Relaxed structures from a DFT study of gaseous Rh(MeCp)(C2H4)2; name: bis(ethylene)(methylcyclopentadienyl)rhodium

They can include metastable forms and fragments. An ion may have rearranged or come apart. Learned potentials proposed many of the starting structures.

The neutral form of Rh(MeCp)(C2H4)2 (10 C, 15 H and 1 Rh atoms, singlet), relaxed in ωB97X-D3(BJ):
26
pbc="F F F"
Rh 0.062 0.063 -0.469
C -0.069 1.583 1.176
C 0.263 0.315 1.737
C -0.518 -0.437 2.775
C 1.56 -0.066 1.229
C 2 0.93 0.332
C 0.968 1.929 0.256
H -0.967 2.162 1.389
H -0.463 -1.523 2.607
H -1.577 -0.14 2.764
H -0.121 -0.235 3.784
H 2.095 -0.979 1.491
H 2.933 0.927 -0.23
H 1.01 2.835 -0.348
C -1.529 -1.311 -0.417
C -0.321 -1.997 -0.683
H -2.26 -1.167 -1.217
H -1.965 -1.34 0.586
H -0.117 -2.386 -1.684
H 0.179 -2.549 0.121
C -0.774 0.869 -2.224
C 0.418 0.174 -2.54
H -0.77 1.963 -2.168
H -1.744 0.44 -2.488
H 0.368 -0.792 -3.051
H 1.34 0.733 -2.728

The cation of Rh(MeCp)(C2H4)2 (10 C, 15 H and 1 Rh atoms, charge +1, doublet), relaxed in ωB97X-D3(BJ):
26
pbc="F F F"
Rh 0.3 -0.02 -0.502
C 0.067 1.596 0.989
C 0.207 0.371 1.693
C -0.758 -0.223 2.669
C 1.487 -0.186 1.318
C 2.163 0.736 0.466
C 1.253 1.798 0.192
H -0.794 2.262 1.042
H -0.713 -1.322 2.662
H -1.788 0.099 2.464
H -0.496 0.109 3.687
H 1.9 -1.119 1.704
H 3.155 0.608 0.033
H 1.458 2.662 -0.442
C -1.247 -1.638 -0.538
C -0.003 -2.218 -0.655
H -1.865 -1.458 -1.422
H -1.769 -1.61 0.422
H 0.407 -2.477 -1.638
H 0.488 -2.677 0.207
C -1.004 1.122 -1.964
C -0.084 0.378 -2.667
H -0.821 2.179 -1.757
H -2.032 0.778 -1.823
H -0.359 -0.581 -3.116
H 0.847 0.832 -3.024

The anion of Rh(MeCp)(C2H4)2 (10 C, 15 H and 1 Rh atoms, charge -1, doublet), relaxed in ωB97X-D3(BJ):
26
pbc="F F F"
Rh -0.51 0.237 -0.093
C 0.531 -1.956 0.115
C 1.534 -0.956 -0.075
C 2.575 -0.545 0.931
C 1.437 -0.513 -1.428
C 0.398 -1.252 -2.068
C -0.133 -2.171 -1.132
H 0.366 -2.516 1.038
H 2.88 0.503 0.784
H 3.485 -1.17 0.862
H 2.187 -0.636 1.958
H 2.056 0.26 -1.888
H 0.064 -1.118 -3.1
H -0.984 -2.836 -1.295
C -0.363 1.4 1.623
C 0.27 2.139 0.581
H -1.347 1.721 1.994
H 0.252 0.914 2.394
H -0.235 3.001 0.129
H 1.366 2.183 0.534
C -2.637 -0.068 0.073
C -2.316 1.116 -0.651
H -2.962 -0.966 -0.469
H -3.002 -0.003 1.105
H -2.473 2.098 -0.18
H -2.44 1.135 -1.743
